Relaxed structures: Pnma SrZrO3(010) on Ima2 Sr2In2O5(100)

1 cell of SrZrO3(010) on 1 of Sr2In2O5(100), with [001] along [001]; the film is strained by +4.0% and +0.7% in the plane and −1.1% along its normal. The learned potential PET-MAD placed the film on the substrate, for up to three pairs of terminations. DFT then relaxed up to 6 Å on each side of the interface, with the rest of the substrate held and the rest of the film rigid, and the same atoms of each slab alone.

The interface (12 In, 60 O, 22 Sr and 10 Zr atoms), relaxed in r2SCAN+rVV10:
104
Lattice="5.8194 0 0 0 6.0588 0 0 0 57.6" pbc="T T F"
O 2.901 3.75 6.76
In 2.843 5.621 7.095
O 2.644 0.558 8.778
O 5.486 2.569 8.971
Sr 3.045 2.961 9.154
Sr 0.003 0.275 9.45
O 1.442 4.578 10.781
O 4.338 4.659 10.793
In 5.775 3.071 10.982
In 2.863 0.038 11.126
O 1.397 1.531 11.33
O 4.327 1.492 11.411
Sr 2.935 3.174 12.747
Sr 0.026 5.915 12.747
O 5.522 3.508 13.241
O 2.612 5.58 13.241
In 3.099 0.377 15.012
O 5.189 0.711 15.012
O 2.279 2.318 15.012
In 0.189 2.652 15.012
O 5.522 3.508 16.783
O 2.612 5.58 16.783
Sr 2.935 3.174 17.277
Sr 0.026 5.915 17.277
O 4.338 1.479 18.708
O 1.429 1.55 18.708
In 2.86 0 18.975
In 5.77 3.029 18.975
O 1.429 4.509 19.242
O 4.338 4.579 19.242
Sr 0.026 0.144 20.673
Sr 2.935 2.885 20.673
O 2.612 0.479 21.167
O 5.522 2.551 21.167
In 0.189 3.407 22.939
O 2.279 3.741 22.939
O 5.189 5.347 22.939
In 3.099 5.682 22.939
O 2.612 0.479 24.71
O 5.522 2.551 24.71
Sr 5.769 0.135 25.237
Sr 3.019 2.861 25.182
O 1.437 4.384 26.252
In 2.744 5.944 26.744
O 4.332 4.607 26.811
In 5.816 3.035 26.967
O 4.194 1.521 27.145
O 1.264 1.252 27.338
Sr 5.373 6.03 28.78
Sr 2.8 2.683 28.912
O 0.623 3.763 28.936
O 3.653 4.543 30.211
O 4.733 1.54 30.445
In 5.338 3.451 30.641
O 0.118 4.22 32.434
O 2.017 0.838 32.506
Sr 2.577 4.478 32.462
Sr 5.431 0.877 32.667
O 3.824 2.694 34.056
O 4.034 5.659 34.236
Zr 2.483 1.069 34.42
Zr 5.41 4.016 34.508
O 0.851 2.382 34.805
O 1.123 5.44 34.837
Sr 5.441 0.811 36.528
O 2.944 1.199 36.512
Sr 2.442 3.873 36.506
O 4.941 4.149 36.503
O 0.843 2.361 38.206
O 1.229 5.39 38.205
Zr 2.491 1.038 38.521
Zr 5.401 4.069 38.521
O 3.752 2.748 38.834
O 4.139 5.778 38.835
O 2.049 0.895 40.548
Sr 5.356 1.265 40.549
O 0.024 3.925 40.548
Sr 2.536 4.293 40.549
O 3.756 2.746 42.261
O 4.141 5.777 42.262
Zr 2.491 1.038 42.576
Zr 5.401 4.069 42.577
O 0.846 2.362 42.892
O 1.231 5.389 42.891
Sr 5.445 0.815 44.604
O 2.933 1.183 44.604
Sr 2.448 3.843 44.605
O 4.959 4.213 44.604
O 0.843 2.361 46.317
O 1.229 5.39 46.317
Zr 2.503 0.994 46.609
Zr 5.387 4.025 46.61
O 3.752 2.751 46.937
O 4.14 5.78 46.94
O 2.087 0.976 48.652
O 5.81 3.997 48.652
Sr 5.344 1.138 48.791
Sr 2.549 4.166 48.795
O 3.909 2.581 50.375
O 3.99 5.61 50.374
Zr 2.425 1.07 50.578
Zr 5.468 4.098 50.578
O 0.992 2.504 50.814
O 1.088 5.532 50.807

The strained slab of Pnma SrZrO3(010) alone (30 O, 10 Sr and 10 Zr atoms), relaxed in r2SCAN+rVV10:
50
Lattice="5.8194 0 0 0 6.0588 0 0 0 32" pbc="T T F"
O 2.047 0.784 6.836
O 0.011 3.813 6.836
Sr 5.505 1.341 7.018
Sr 2.372 4.369 7.018
O 3.686 2.777 8.511
O 4.193 5.807 8.51
Zr 2.497 1.058 8.791
Zr 5.38 4.088 8.791
O 0.789 2.264 9.123
O 1.271 5.293 9.123
Sr 5.434 0.78 10.891
O 2.931 1.135 10.857
Sr 2.442 3.806 10.891
O 4.947 4.164 10.857
O 0.835 2.325 12.56
O 1.222 5.354 12.56
Zr 2.484 1.002 12.875
Zr 5.394 4.033 12.875
O 3.745 2.712 13.188
O 4.132 5.742 13.19
O 2.042 0.859 14.903
Sr 5.349 1.229 14.903
O 0.016 3.889 14.903
Sr 2.529 4.257 14.904
O 3.748 2.71 16.616
O 4.133 5.741 16.616
Zr 2.484 1.002 16.931
Zr 5.394 4.033 16.931
O 0.838 2.326 17.246
O 1.224 5.353 17.245
Sr 5.438 0.779 18.958
O 2.926 1.147 18.959
Sr 2.44 3.807 18.96
O 4.952 4.177 18.958
O 0.835 2.325 20.672
O 1.222 5.354 20.671
Zr 2.495 0.958 20.963
Zr 5.379 3.989 20.965
O 3.745 2.715 21.292
O 4.133 5.744 21.294
O 2.08 0.94 23.006
O 5.803 3.961 23.006
Sr 5.336 1.102 23.145
Sr 2.542 4.13 23.149
O 3.902 2.545 24.73
O 3.983 5.574 24.728
Zr 2.418 1.034 24.932
Zr 5.46 4.062 24.933
O 0.985 2.468 25.169
O 1.081 5.496 25.161

The interface (12 In, 60 O, 22 Sr and 10 Zr atoms), relaxed in r2SCAN+rVV10:
104
Lattice="5.8194 0 0 0 6.0588 0 0 0 57.6" pbc="T T F"
O 2.901 3.75 6.664
In 2.843 5.621 6.999
O 2.644 0.558 8.683
O 5.486 2.569 8.875
Sr 3.045 2.961 9.058
Sr 0.003 0.275 9.355
O 1.442 4.578 10.685
O 4.338 4.659 10.697
In 5.775 3.071 10.886
In 2.863 0.038 11.03
O 1.397 1.531 11.235
O 4.327 1.492 11.315
Sr 2.935 3.174 12.651
Sr 0.026 5.915 12.651
O 5.522 3.508 13.145
O 2.612 5.58 13.145
In 3.099 0.377 14.916
O 5.189 0.711 14.916
O 2.279 2.318 14.916
In 0.189 2.652 14.916
O 5.522 3.508 16.688
O 2.612 5.58 16.688
Sr 2.935 3.174 17.182
Sr 0.026 5.915 17.182
O 4.338 1.479 18.613
O 1.429 1.55 18.613
In 2.86 0 18.88
In 5.77 3.029 18.88
O 1.429 4.509 19.147
O 4.338 4.579 19.147
Sr 0.026 0.144 20.578
Sr 2.935 2.885 20.578
O 2.612 0.479 21.071
O 5.522 2.551 21.071
In 0.189 3.407 22.843
O 2.279 3.741 22.843
O 5.189 5.347 22.843
In 3.099 5.682 22.843
O 2.612 0.479 24.614
O 5.522 2.551 24.614
Sr 0.018 0.166 25.075
Sr 2.93 2.89 25.116
O 1.382 4.55 26.537
O 4.318 4.56 26.475
In 2.864 6.03 26.73
In 5.769 3.029 26.922
O 4.359 1.412 27.09
O 1.462 1.536 27.079
Sr 0.039 5.856 28.399
Sr 3.003 3.039 28.578
O 5.452 3.592 29.006
O 2.536 5.432 29.021
O 2.861 2.017 30.802
In 2.997 5.986 30.82
O 4.5 0.175 32.25
O 1.732 0.117 32.616
Zr 2.992 2.131 32.735
Zr 0.102 4.885 32.799
O 4.476 3.431 33.093
O 1.503 3.363 33.254
O 3.326 1.48 34.737
Sr 3.042 5.059 34.66
O 5.693 5.344 34.705
Sr 0.052 1.907 34.777
O 1.762 3.639 36.426
O 1.333 0.649 36.614
Zr 3 1.855 36.734
Zr 0.156 4.939 36.764
O 4.671 3.263 36.865
O 4.302 0.213 37.126
Sr 0.092 1.679 38.771
O 2.603 2.049 38.769
Sr 3.089 4.71 38.769
O 0.578 5.077 38.77
O 4.306 0.197 40.483
O 4.692 3.226 40.482
Zr 3.045 1.905 40.798
Zr 0.136 4.933 40.797
O 1.396 0.585 41.111
O 1.783 3.614 41.112
O 3.487 1.761 42.825
Sr 0.18 2.129 42.826
O 5.513 4.79 42.825
Sr 3 5.16 42.825
O 1.4 0.582 44.538
O 1.785 3.613 44.538
Zr 3.046 1.905 44.854
Zr 0.136 4.933 44.853
O 4.309 0.198 45.169
O 4.695 3.225 45.167
Sr 0.1 1.67 46.844
Sr 3.083 4.699 46.843
O 2.596 2.048 46.866
O 0.586 5.075 46.866
O 4.254 0.13 48.607
O 4.744 3.161 48.605
Zr 3.032 1.953 48.94
Zr 0.149 4.982 48.939
O 1.336 0.645 49.217
O 1.843 3.675 49.22
Sr 0.025 2.237 50.719
Sr 3.157 5.264 50.72
O 3.481 1.684 50.896
O 5.518 4.715 50.895

The strained slab of Pnma SrZrO3(010) alone (30 O, 10 Sr and 10 Zr atoms), relaxed in r2SCAN+rVV10:
50
Lattice="5.8194 0 0 0 6.0588 0 0 0 32" pbc="T T F"
O 4.464 0.372 6.828
O 4.534 3.402 6.828
Zr 3.112 1.941 7.07
Zr 0.068 4.971 7.07
O 1.562 0.429 7.278
O 1.618 3.459 7.278
Sr 0.199 1.992 8.852
Sr 2.981 5.021 8.852
O 3.458 1.881 8.994
O 5.539 4.91 8.994
O 1.423 0.579 10.705
O 1.754 3.609 10.704
Zr 3.034 1.879 11.041
Zr 0.146 4.909 11.04
O 4.338 0.252 11.355
O 4.658 3.281 11.355
Sr 0.09 1.693 13.042
O 2.601 2.063 13.041
Sr 3.087 4.724 13.041
O 0.575 5.092 13.041
O 4.304 0.211 14.754
O 4.69 3.241 14.754
Zr 3.043 1.919 15.069
Zr 0.134 4.947 15.069
O 1.394 0.599 15.382
O 1.781 3.628 15.384
O 3.485 1.775 17.097
Sr 0.178 2.143 17.098
O 5.51 4.804 17.097
Sr 2.998 5.174 17.097
O 1.398 0.597 18.809
O 1.783 3.628 18.81
Zr 3.043 1.919 19.125
Zr 0.134 4.947 19.125
O 4.307 0.212 19.44
O 4.692 3.24 19.439
Sr 0.098 1.684 21.116
O 2.594 2.062 21.137
Sr 3.081 4.714 21.115
O 0.584 5.089 21.138
O 4.252 0.145 22.878
O 4.741 3.175 22.876
Zr 3.03 1.967 23.212
Zr 0.147 4.996 23.211
O 1.334 0.659 23.489
O 1.841 3.689 23.492
Sr 0.023 2.252 24.991
Sr 3.155 5.278 24.992
O 3.479 1.698 25.167
O 5.515 4.729 25.167
